Relaxed structures: amorphous SiO2/HfO2 with an oxide layer of 50% Ac and 50% Nb

Each slab has the added oxide between SiO2 below and HfO2 above. Learned potentials melted, quenched and relaxed it. DFT then relaxed only its middle, for up to 12 steps.

A slab (Ac4Hf24Nb4O112Si24), relaxed in r2SCAN:
168
Lattice="10.5 0 0 0 10.5 0 0 0 30" pbc="T T F"
O 4.412 6.795 5.374
O 7.144 5.593 5.475
O 6.762 8.245 5.513
O 9.366 8.758 5.522
O 7.743 0.365 5.708
O 1.712 7.989 5.704
O 1.966 5.513 5.91
Si 6.051 6.814 5.889
O 9.973 4.476 5.956
Si 2.872 6.86 6.094
Si 7.913 9.271 6.102
O 7.751 3.126 6.253
Si 8.308 4.665 6.279
Si 0.274 8.526 6.342
O 5.55 1.588 6.383
Si 7.18 1.645 6.583
Si 0.908 4.649 6.816
O 0.64 10.018 6.833
O 3.124 0.401 6.934
O 1.903 3.441 7.339
Si 4.538 0.977 7.501
O 5.881 6.712 7.501
O 10.245 7.582 7.542
O 8.402 5.485 7.676
O 3.268 7.054 7.672
Si 1.796 0.036 7.804
O 7.734 9.245 7.751
O 4.245 4.676 7.876
O 7.498 1.3 8.161
O 0.429 5.288 8.248
Si 4.544 6.226 8.259
Si 9.655 6.299 8.326
Si 3.195 3.532 8.351
O 5.365 10.351 8.352
O 4.045 2.17 8.459
O 1.057 1.199 8.699
Si 6.973 10.341 8.71
O 2.264 9.379 8.85
O 9.323 6.726 9.805
O 2.644 3.817 9.894
O 4.797 6.331 9.853
Si 0.417 1.17 10.143
O 9.33 1.534 10.141
O 7.104 10.072 10.27
Si 1.956 9.174 10.422
O 1.074 7.847 10.649
O 6.878 7.505 10.929
O 0.983 10.41 10.94
Si 10.029 7.549 10.992
O 0.692 2.515 11.104
O 9.243 4.268 11.182
O 9.184 8.907 11.195
O 3.35 9.208 11.175
Si 9.333 2.681 11.32
Si 1.964 3.643 11.344
Si 5.652 6.437 11.286
Si 7.55 8.901 11.301
O 1.109 4.856 11.963
O 6.152 5.103 11.98
O 9.843 6.683 12.323
O 4.702 7.282 12.31
Si 10.034 5.087 12.43
O 2.904 3.005 12.476
O 8.64 2.128 12.604
Si 3.81 8.579 12.614
O 7.322 9.337 12.83
O 4.732 9.762 13.341
O 2.576 8.322 13.562
O 9.472 4.583 13.818
O 1.171 1.542 13.881
Si 6.242 9.901 13.942
Si 2.358 2.581 14.008
Ac 6.742 3.721 14.039
Ac 9.557 0.429 14.119
O 6.816 0.826 14.349
O 1.886 4.042 14.703
O 3.657 2.129 14.877
O 4.774 5.164 14.946
O 6.283 8.795 15.178
Ac 2.929 9.121 15.749
O 0.486 9.568 15.656
Nb 3.226 4.95 15.796
O 9.519 2.175 15.852
O 10.04 7.186 15.988
O 5.769 2.945 16.23
O 7.719 4.485 16.228
Ac 10.076 4.82 16.255
O 2.529 6.545 16.319
O 8.539 10.272 16.595
O 5.128 0.154 16.747
Nb 4.254 1.853 16.808
Nb 9.888 8.697 16.934
Hf 6.725 9.46 16.955
O 2.656 0.817 17.093
O 3.135 3.637 17.2
O 8.054 7.95 17.532
Nb 9.592 1.591 17.579
Hf 6.772 3.792 17.819
O 0.121 0.109 18.082
O 0.267 2.883 18.137
O 2.577 8.781 18.197
O 7.931 2.144 18.455
O 5.141 2.291 18.53
O 0.076 8.17 18.637
O 5.918 8.561 18.637
O 8.364 5.131 18.709
O 0.625 5.444 18.681
O 5.798 5.378 18.724
O 3.119 5.54 18.945
Hf 2.007 0.091 18.993
Hf 7.307 6.828 19.062
Hf 2.021 3.816 19.201
Hf 1.91 7.12 19.157
O 2.56 1.921 19.518
O 3.749 10.411 20.101
O 8.738 0.017 20.203
Hf 9.841 5.206 20.331
Hf 4.494 1.901 20.42
Hf 4.555 5.581 20.358
O 8.753 7.138 20.393
O 3.592 7.437 20.417
Hf 5.002 8.945 20.397
Hf 9.871 8.945 20.464
Hf 7.923 1.863 20.601
O 3.69 3.78 20.605
O 8.905 3.488 20.715
O 0.992 10.149 20.715
O 6.254 3.108 20.796
O 0.95 3.951 20.837
O 6.11 7.036 20.824
O 6.131 0.259 20.885
O 0.832 7.079 20.858
O 4.883 1.822 22.515
O 10.136 1.82 22.491
O 4.882 5.321 22.514
O 10.135 5.319 22.491
O 4.881 8.82 22.515
O 10.135 8.82 22.491
O 2.164 1.814 22.7
O 7.409 1.823 22.699
O 2.163 5.316 22.698
O 7.409 5.32 22.699
O 2.164 8.816 22.701
O 7.407 8.821 22.701
Hf 1.05 0.065 22.979
Hf 6.294 0.072 22.996
Hf 1.05 3.565 22.976
Hf 6.294 3.571 22.997
Hf 1.049 7.066 22.976
Hf 6.294 7.07 22.996
Hf 3.63 1.814 24.098
Hf 8.887 1.82 24.079
Hf 3.629 5.315 24.096
Hf 8.887 5.319 24.078
Hf 3.63 8.815 24.098
Hf 8.886 8.819 24.079
O 10.177 0.07 24.447
O 10.18 3.567 24.447
O 10.179 7.07 24.445
O 2.481 0.065 24.519
O 4.925 0.069 24.471
O 7.739 0.073 24.514
O 2.482 3.565 24.514
O 4.925 3.569 24.472
O 7.74 3.572 24.515
O 2.482 7.064 24.514
O 4.925 7.066 24.471
O 7.74 7.07 24.513

A slab (Ac4Hf24Nb4O112Si24), relaxed in r2SCAN:
168
Lattice="10.5 0 0 0 10.5 0 0 0 30" pbc="T T F"
O 4.008 6.889 5.323
O 1.86 5.415 5.449
O 0.987 2.714 5.461
O 1.375 8.033 5.507
O 0.278 0.039 5.653
O 5.607 4.732 5.693
O 6.736 7.254 5.707
Si 2.464 6.873 5.919
O 9.162 8.438 5.861
O 5.872 1.86 6.044
Si 5.41 6.345 6.017
Si 0.933 4.253 6.082
O 9.908 4.815 6.188
Si 0.179 8.973 6.16
Si 1.073 1.298 6.312
O 6.916 9.828 6.306
O 2.594 0.757 6.534
Si 6.163 3.413 6.51
O 7.766 3.491 6.529
Si 7.649 8.38 6.498
Si 6.219 0.589 7.041
Si 8.824 4.387 7.328
O 2.664 7.051 7.539
O 1.383 4.031 7.612
O 5.21 6.527 7.615
O 4.829 0.07 7.737
O 0.527 1.597 7.842
O 0.377 8.959 7.758
Si 3.307 0.58 7.989
O 5.564 3.476 8.011
O 8.032 5.595 8.008
O 7.77 8.082 8.109
O 7.292 1.156 8.153
Si 3.836 6.4 8.466
O 3.392 2.081 8.611
Si 0.557 3.048 8.591
O 9.531 3.603 8.569
O 3.46 4.846 8.589
Si 4.21 3.451 8.875
O 2.446 10.055 8.951
Si 7.952 6.789 9.093
Si 1.093 9.212 9.181
Si 7.211 0.882 9.757
O 1.364 7.782 9.837
O 9.345 6.84 9.903
O 4.131 7.088 9.896
O 1.183 2.892 10.062
O 6.694 6.513 10.113
O 6.376 10.046 10.169
O 0.209 9.927 10.335
O 8.68 0.878 10.416
O 4.774 3.794 10.365
O 0.992 5.43 10.42
O 6.411 1.988 10.585
Si 0.297 6.873 10.656
Si 5.329 6.838 10.96
Si 1.099 4.049 11.195
Si 9.411 10.18 11.243
Si 6.005 3.323 11.309
O 8.324 8.935 11.337
O 7.38 4.183 11.602
Si 6.756 9.35 11.6
O 5.722 8.133 11.85
O 10.171 3.831 11.924
O 2.472 4.046 12.066
O 4.721 5.779 12.07
O 0.23 7.286 12.195
Si 8.688 3.786 12.53
O 5.14 3.328 12.719
Si 3.896 4.484 12.714
O 9.727 0.004 12.797
O 6.737 10.338 12.879
O 8.334 2.372 13.158
O 8.727 4.833 13.815
Hf 8.058 0.649 14.097
Ac 0.411 8.595 14.13
O 3.698 4.678 14.29
O 0.684 3.225 14.516
O 1.462 0.35 14.688
Ac 6.259 4.386 15.032
O 8.643 9.392 15.059
Nb 10.029 4.494 15.287
O 6.922 1.741 15.403
O 0.337 6.131 15.436
Nb 0.842 1.654 15.751
O 9.509 1.346 15.917
O 2.7 8.153 15.979
O 5.112 6.054 16.137
Ac 2.767 5.688 16.32
O 8.592 4.01 16.387
O 0.222 9.142 16.689
O 0.752 3.702 16.937
O 7.837 7.603 17.025
Nb 8.767 9.139 16.979
O 1.85 1.073 17.24
Hf 7.773 2.155 17.159
Hf 2.166 9.513 17.242
O 6.221 3.613 17.364
O 7.625 0.024 17.552
Ac 5.564 7.282 18.06
O 4.014 9.472 18.587
O 9.304 2.381 18.693
O 4.107 5.166 18.753
O 1.732 8.366 18.791
Hf 0.217 3.85 18.863
O 1.459 5.642 18.863
O 6.787 1.868 19
O 9.445 8.733 18.954
O 4.306 1.942 19.123
O 9.426 5.473 19.069
Hf 5.506 3.66 19.252
Hf 5.609 0.19 19.438
Hf 0.221 7.182 19.483
O 6.581 8.864 19.549
O 6.721 5.76 19.618
O 1.701 3.372 20.089
O 1.847 0.186 20.349
Hf 2.95 5.497 20.411
Hf 2.881 1.82 20.529
Hf 8.3 1.92 20.484
Hf 2.857 8.944 20.453
Hf 8.263 9.19 20.547
Nb 8.196 5.272 20.562
O 7.054 3.642 20.712
O 4.095 7.18 20.78
O 7.01 0.352 20.897
O 9.53 3.734 20.946
O 4.313 0.083 21.004
O 9.493 0.278 20.967
O 4.178 3.813 20.989
O 1.5 7.227 20.977
O 9.139 7.159 20.979
O 3.055 1.952 22.629
O 8.306 1.956 22.617
O 3.055 5.452 22.629
O 8.309 5.458 22.614
O 3.051 8.96 22.629
O 8.305 8.966 22.614
O 0.337 1.957 22.82
O 5.583 1.954 22.823
O 0.338 5.454 22.816
O 5.583 5.457 22.815
O 0.334 8.958 22.822
O 5.581 8.957 22.816
Hf 4.467 0.205 23.112
Hf 9.721 0.208 23.102
Hf 4.47 3.705 23.109
Hf 9.723 3.705 23.099
Hf 4.469 7.206 23.109
Hf 9.724 7.206 23.098
Hf 1.807 1.953 24.215
Hf 7.061 1.955 24.205
Hf 1.806 5.451 24.213
Hf 7.059 5.457 24.199
Hf 1.805 8.955 24.215
Hf 7.058 8.957 24.201
O 0.659 0.207 24.636
O 3.103 0.204 24.59
O 5.913 0.204 24.634
O 8.354 0.208 24.578
O 0.659 3.706 24.636
O 3.103 3.701 24.585
O 5.914 3.709 24.63
O 8.354 3.707 24.57
O 0.661 7.203 24.631
O 3.104 7.204 24.585
O 5.915 7.208 24.629
O 8.356 7.209 24.567

A slab (Ac4Hf24Nb4O112Si24), relaxed in r2SCAN:
168
Lattice="10.5 0 0 0 10.5 0 0 0 30" pbc="T T F"
O 7.545 0.778 5.225
O 10.329 0.141 5.341
O 1.851 8.677 5.453
O 4.796 1.503 5.569
O 2.276 0.732 5.719
O 6.737 3.185 5.737
O 2.401 5.958 5.671
O 8.548 8.969 5.949
Si 8.825 0.057 5.954
Si 6.364 1.635 5.982
O 4.416 7.71 5.955
Si 1.202 10.078 6.047
O 6.147 5.694 6.149
Si 2.773 7.508 6.107
O 2.776 3.269 6.229
Si 3.366 1.736 6.336
Si 2.027 4.667 6.639
O 0.393 4.509 6.685
Si 6.69 4.343 6.85
O 9.346 6.672 6.89
Si 5.548 6.995 6.911
Si 8.456 7.984 7.215
O 8.212 4.478 7.393
O 6.854 7.806 7.423
O 8.913 0.657 7.486
Si 9.656 5.201 7.501
O 6.475 1.238 7.565
O 0.888 9.844 7.637
O 2.497 7.604 7.706
O 3.584 1.217 7.852
O 5.593 3.934 7.992
O 2.55 5.073 8.127
O 4.798 6.534 8.271
Si 7.773 1.135 8.548
O 9.142 8.653 8.519
Si 3.217 6.475 8.617
Si 0.05 9.358 8.939
O 10.115 5.268 9.048
O 7.529 2.65 9.303
Si 6.022 3.302 9.445
Si 3.556 1.498 9.461
O 0.613 7.92 9.639
O 7.593 0.11 9.713
O 4.963 2.159 9.88
O 10.412 0.024 9.999
O 2.341 2.499 10.01
O 3.316 6.196 10.204
Si 10.296 6.535 10.184
O 3.361 0.104 10.288
O 5.715 4.562 10.435
Ac 7.187 8.463 10.435
O 8.832 6.9 10.639
Si 4.683 5.7 11.02
O 5.464 7.096 11.215
O 0.658 6.051 11.501
Si 0.095 0.253 11.592
Si 1.828 2.522 11.568
O 0.352 1.851 11.741
Si 3.006 10.492 11.906
O 1.443 9.984 12.061
O 9.284 10.216 12.345
O 2.911 1.595 12.388
O 1.832 3.918 12.4
O 4.243 5.32 12.515
O 4.019 9.595 12.7
Si 1 5.29 12.88
O 7.192 8.674 12.909
O 6.95 0.755 13.287
Si 8.024 9.984 13.355
Ac 4.9 7.556 13.533
O 10.159 4.763 13.639
O 1.943 6 14.035
Ac 3.746 3.965 14.415
O 4.583 1.767 14.752
O 5.83 5.143 14.799
Nb 5.99 0.71 14.923
O 8.418 9.939 14.902
Si 9.699 4.602 15.199
O 5.305 9.489 15.336
O 8.466 5.723 15.353
O 9.21 3.118 15.68
Si 6.893 5.58 15.893
O 3.58 7.384 16.038
O 0.71 7.863 16.045
O 0.539 4.94 16.139
O 6.897 1.514 16.308
Nb 1.829 6.498 16.261
O 6.531 7.141 16.3
Ac 8.817 8.343 16.57
O 3.189 4.805 16.735
Hf 5.047 8.424 17.005
Hf 8.605 1.973 17.209
O 6.963 4.674 17.226
O 6.723 9.473 17.623
O 3.646 9.97 17.631
O 9.497 0.206 17.77
O 9.538 6.124 17.878
O 1.801 6.485 18.318
O 9.776 3.051 18.596
Hf 3.315 4.978 18.656
O 7.402 2.524 18.806
O 5.081 6.015 18.812
Nb 10.276 4.91 18.928
O 4.758 3.467 19.1
Hf 6.564 4.517 19.13
O 1.617 3.965 19.23
O 4.901 8.51 19.174
O 8.541 8.362 19.271
O 1.498 9.188 19.327
Nb 3.367 9.949 19.404
Hf 6.793 9.698 19.554
Hf 10.02 9.977 19.603
O 2.882 1.202 19.94
O 8.518 4.86 19.875
O 5.196 0.363 20.088
O 8.201 0.424 20.264
O 0.071 1.138 20.445
Hf 8.64 2.434 20.477
O 10.482 6.182 20.488
O 3.148 6.172 20.579
Hf 1.563 7.462 20.552
Hf 4.854 2.243 20.662
Hf 1.478 2.555 20.675
O 6.655 6.006 20.747
Hf 8.505 6.945 20.748
Hf 4.956 7.106 20.661
O 6.678 3.179 21.099
O 3.291 8.711 21.106
O 10.268 3.534 21.201
O 6.725 8.478 21.163
O 10.251 8.602 21.181
O 3.28 3.353 21.265
O 1.502 2.183 22.805
O 5.003 2.183 22.802
O 8.505 2.184 22.8
O 1.495 7.434 22.797
O 5.004 7.433 22.797
O 8.514 7.434 22.797
O 1.501 4.709 22.993
O 5.002 4.707 22.994
O 8.503 4.71 22.989
O 1.502 9.961 22.991
O 5.003 9.958 22.993
O 8.505 9.961 22.988
Hf 3.25 3.593 23.287
Hf 6.753 3.594 23.284
Hf 10.251 3.592 23.285
Hf 3.25 8.847 23.28
Hf 6.756 8.845 23.279
Hf 10.253 8.842 23.282
Hf 1.502 0.927 24.387
Hf 5.004 0.93 24.384
Hf 8.505 0.928 24.382
Hf 1.5 6.181 24.381
Hf 5.003 6.18 24.38
Hf 8.505 6.18 24.38
O 3.249 7.473 24.748
O 6.755 7.473 24.749
O 3.253 2.223 24.76
O 6.755 2.222 24.755
O 10.249 2.22 24.758
O 3.251 5.034 24.809
O 6.753 5.032 24.807
O 10.25 5.029 24.809
O 10.254 7.472 24.76
O 3.252 10.281 24.808
O 6.754 10.281 24.807
O 10.253 10.277 24.809

A slab (Ac4Hf24Nb4O112Si24), relaxed in r2SCAN:
168
Lattice="10.5 0 0 0 10.5 0 0 0 30" pbc="T T F"
O 3.939 5.173 5.344
O 6.318 6.711 5.321
O 8.316 8.392 5.5
O 9.181 1.003 5.641
O 1.421 1.264 5.575
O 1.202 4.577 5.64
O 3.978 0.631 5.776
O 8.992 4.563 5.838
O 10.44 6.802 5.847
O 5.67 9.144 5.808
O 0.269 9.429 5.776
O 6.534 1.057 6
Si 5.37 5.598 6.013
Si 6.825 8.054 6.083
Si 0.126 0.5 6.159
O 6.305 4.277 6.169
Si 2.709 4.539 6.232
Si 9.786 8.22 6.206
Si 10.389 5.257 6.32
Si 2.78 1.459 6.444
Si 5.329 0.082 6.45
O 3.137 3.019 6.529
Si 7.97 1.132 6.723
Si 7.769 4.099 6.828
O 8.038 2.604 7.358
O 4.993 6.322 7.414
O 2.613 5.385 7.616
O 7.034 8.044 7.712
O 0.086 0.824 7.771
O 9.595 8.329 7.822
O 8.042 10.459 7.835
O 2.591 0.856 7.945
O 10.423 5.112 7.955
O 5.168 0.045 8.073
O 7.86 4.992 8.177
Si 8.206 8.943 8.4
Si 3.793 6.082 8.457
Si 1.27 0.757 8.872
Si 9.235 4.966 9.047
O 3.354 7.524 9.14
O 1.613 9.711 9.37
Si 5.04 0.657 9.6
O 4.073 4.924 9.628
O 4.426 2.191 9.662
Si 2.915 8.894 9.931
O 0.974 1.812 10.006
O 8.19 8.852 9.974
O 8.98 3.775 10.15
O 4.108 9.958 10.217
O 9.24 6.086 10.261
O 6.399 0.804 10.482
Si 4.099 3.544 10.542
O 2.688 3.179 11.316
Si 8.628 4.947 11.324
O 10.336 9.762 11.307
O 2.337 8.486 11.434
Si 8.855 9.069 11.416
Si 1.579 2.018 11.5
O 5.103 3.797 11.772
O 7.127 5.319 11.777
O 2.047 0.542 12.03
Si 7.072 0.938 11.984
O 8.257 2.101 12.12
Si 1.261 9.607 12.069
O 7.881 10.049 12.217
O 9.025 7.72 12.274
O 0.458 2.448 12.543
O 9.385 4.44 12.664
Si 5.894 4.831 12.76
Si 9.443 2.824 12.977
O 6.078 1.156 13.194
O 4.986 6.04 13.347
O 1.006 8.958 13.52
Ac 3.068 7.379 14.007
O 6.455 4.111 14.117
Hf 9.768 7.812 14.069
O 9.306 2.416 14.532
O 4.072 9.411 14.605
O 8.859 6.322 15.042
O 0.85 6.78 14.991
O 8.883 9.255 14.978
Ac 6.968 1.96 15.197
Ac 6.685 5.814 15.974
O 6.193 8.084 16.152
Nb 4.537 9.412 16.35
O 6.119 0.038 16.423
O 0.026 4.401 16.539
O 3.627 7.586 16.541
Ac 0.323 2.038 16.583
Nb 10.388 6.187 16.57
Hf 7.784 9.217 16.608
O 3.235 0.09 17.07
O 8.683 0.532 17.102
O 7.721 3.827 17.099
O 8.792 7.402 17.235
O 2.543 3.731 17.477
O 1.238 6.918 17.607
Hf 3.11 7.322 18.495
O 1.355 1.305 18.611
O 4.485 5.538 18.64
O 4.531 9.025 18.67
O 7.257 9.122 18.716
O 7.037 2.103 18.845
O 9.549 2.401 18.83
O 7.152 5.769 18.769
Nb 8.132 3.884 18.892
O 9.628 5.468 18.895
O 9.667 9.21 19.041
Hf 3.06 0.273 19.13
Hf 8.345 0.472 19.141
O 4.107 2.186 19.076
Nb 3.216 4.047 19.071
Hf 8.539 7.39 19.259
O 2.087 8.859 19.342
O 2.249 5.871 19.691
O 1.712 3.633 20.281
Hf 5.78 9.079 20.314
Hf 0.49 2.043 20.353
Hf 5.696 2.098 20.378
O 6.948 3.92 20.438
Hf 0.461 5.385 20.426
Hf 5.76 5.723 20.352
Hf 0.525 9.306 20.455
O 6.893 0.334 20.584
O 7.052 7.425 20.666
O 4.428 0.272 20.779
O 1.73 0.426 20.825
O 9.635 0.469 20.82
O 4.494 3.97 20.848
O 10.037 7.313 20.78
O 4.475 7.356 20.767
O 9.722 3.813 20.909
O 0.372 2.103 22.509
O 5.623 2.103 22.511
O 0.373 5.612 22.507
O 5.623 5.608 22.511
O 0.374 9.11 22.508
O 5.623 9.109 22.511
O 3.095 2.113 22.705
O 8.345 2.114 22.704
O 3.096 5.612 22.706
O 8.344 5.612 22.703
O 3.095 9.111 22.704
O 8.347 9.111 22.704
Hf 4.211 0.362 22.994
Hf 9.461 0.362 22.992
Hf 4.21 3.863 22.997
Hf 9.459 3.864 22.994
Hf 4.21 7.363 22.994
Hf 9.461 7.362 22.992
Hf 1.625 2.109 24.093
Hf 6.875 2.11 24.095
Hf 1.624 5.611 24.093
Hf 6.875 5.611 24.095
Hf 1.625 9.111 24.093
Hf 6.877 9.11 24.094
O 0.331 0.362 24.465
O 2.772 0.361 24.518
O 5.583 0.363 24.467
O 8.024 0.361 24.517
O 0.332 3.863 24.463
O 2.773 3.861 24.521
O 5.582 3.861 24.469
O 8.023 3.863 24.521
O 0.331 7.364 24.465
O 2.773 7.361 24.519
O 5.582 7.365 24.467
O 8.024 7.36 24.519

A slab (Ac4Hf24Nb4O112Si24), relaxed in r2SCAN:
168
Lattice="10.5 0 0 0 10.5 0 0 0 30" pbc="T T F"
O 1.486 5.811 5.246
O 1.448 0.438 5.54
O 2.027 2.975 5.502
O 0.643 8.482 5.602
O 9.312 0.175 5.921
O 3.98 1.221 5.917
O 10.128 4.132 5.999
Si 1.259 4.335 5.959
O 6.756 0.891 6.083
Si 2.407 1.551 6.236
Si 1.515 7.2 6.155
O 5.111 9.277 6.163
Si 0.287 9.986 6.162
O 3.102 7.544 6.369
Si 5.26 0.381 6.488
Si 8.188 0.898 6.895
Si 4.492 8.036 7.047
O 8.543 2.497 7.221
O 7.865 5.227 7.175
O 5.612 6.841 7.242
Si 9.067 4.085 7.254
O 1.867 4.511 7.462
O 0.76 6.857 7.561
O 0.387 9.993 7.785
O 2.063 1.444 7.866
Si 6.961 6.324 8.041
O 5.217 0.581 8.088
O 8.077 10.421 8.24
Si 0.943 5.465 8.382
O 10.018 4.666 8.505
O 7.754 7.709 8.474
O 4.125 8.691 8.504
Si 0.948 0.635 8.786
O 6.333 5.313 9.185
Si 7.734 9.152 9.192
Si 4.861 9.972 9.197
O 10.389 1.499 9.695
O 1.632 5.702 9.799
O 6.253 9.325 9.764
O 1.971 10.46 9.833
O 8.831 8.998 10.348
O 4.489 0.404 10.488
Si 5.883 4.531 10.546
O 5.484 2.913 10.629
O 2.38 8.105 10.709
Si 1.579 6.743 11.014
O 4.558 5.314 11.072
Si 10.128 2.026 11.247
Si 1.94 9.586 11.158
O 9.43 3.483 11.302
Si 5.291 1.492 11.437
O 0.022 7.08 11.357
O 7.124 4.75 11.51
Si 9.689 8.488 11.595
O 0.416 9.566 11.702
O 6.754 0.977 11.95
O 1.019 1.913 12.078
O 2.957 3.51 12.144
O 9.229 1.033 12.198
Si 3.551 4.992 12.288
O 2.316 6.073 12.28
Si 8.38 4.232 12.383
O 2.649 10.146 12.465
O 4.472 1.407 12.859
O 8.989 8.511 13.003
Si 7.875 1.409 13.054
Si 1.762 2.963 13.113
O 8.86 5.469 13.219
O 5.061 9.291 13.229
O 7.836 2.995 13.314
Si 3.977 10.424 13.369
O 0.824 4.122 13.581
O 4.262 5.095 13.711
Ac 0.429 10.389 14.242
O 2.191 2.087 14.412
Ac 0.236 6.216 14.351
O 1.711 8.286 14.415
Ac 6.928 8.581 14.414
O 8.007 0.625 14.485
O 3.343 10.454 14.894
O 6.113 6.426 15.172
Nb 4.646 5.479 15.535
O 9.445 8.436 15.558
O 4.444 3.466 15.936
O 3.178 6.51 15.932
Hf 2.89 8.561 15.957
Hf 3.278 1.719 16.114
O 10.147 1.816 16.081
O 4.884 8.839 16.216
O 7.363 2.95 16.311
O 10.447 4.773 16.345
O 5.245 1.242 16.503
O 1.326 9.791 16.551
Hf 8.353 1.243 16.733
O 7.411 9.751 16.817
O 2.023 2.797 17.259
Nb 5.855 3.081 17.345
Nb 0.24 3.321 17.311
Nb 9.06 8.555 17.312
O 5.458 5.133 17.398
O 8.017 7.091 17.718
Hf 5.487 10 17.654
O 3.303 0.264 17.872
O 0.139 7.881 18.115
O 9.525 10.343 18.153
O 6.896 1.304 18.335
O 9.176 2.523 18.28
O 2.823 8.103 18.306
Hf 1.418 9.568 18.515
O 4.469 2.607 18.73
Hf 6.577 6.209 18.83
O 5.594 8.012 18.823
O 6.875 4.037 18.939
O 0.006 4.464 19.088
O 1.229 0.949 19.458
O 5.1 10.421 19.701
Hf 3.291 1.004 19.827
Hf 8.726 3.935 19.787
Hf 3.912 7.734 20.017
Hf 9.817 0.44 20.176
O 5.122 5.904 20.194
Hf 6.638 0.984 20.303
Hf 4.608 3.922 20.329
O 8.151 5.874 20.342
Ac 0.224 6.758 20.263
O 0.197 9.239 20.289
O 2.621 6.284 20.645
O 2.874 9.519 20.568
O 7.985 9.977 20.611
O 8.4 2.214 20.7
O 2.938 2.767 20.721
O 5.782 2.591 21.062
O 4.157 0.805 22.31
O 9.404 0.814 22.298
O 4.161 4.307 22.307
O 9.406 4.312 22.301
O 4.161 7.8 22.313
O 9.408 7.809 22.302
O 1.63 0.8 22.494
O 6.876 0.815 22.502
O 1.63 4.299 22.495
O 6.879 4.317 22.506
O 1.635 7.798 22.501
O 6.879 7.811 22.505
Hf 2.747 2.551 22.787
Hf 7.992 2.564 22.786
Hf 2.749 6.048 22.791
Hf 7.994 6.063 22.791
Hf 2.747 9.551 22.792
Hf 7.991 9.564 22.785
Hf 0.157 0.802 23.882
Hf 5.408 0.81 23.895
Hf 0.158 4.3 23.885
Hf 5.408 4.31 23.897
Hf 0.159 7.8 23.886
Hf 5.41 7.807 23.899
O 1.306 2.549 24.308
O 4.114 2.559 24.264
O 6.557 2.561 24.317
O 9.364 2.56 24.258
O 1.303 6.047 24.309
O 4.111 6.051 24.272
O 6.556 6.063 24.323
O 9.362 6.058 24.264
O 1.302 9.55 24.309
O 4.111 9.557 24.271
O 6.554 9.561 24.314
O 9.361 9.563 24.256
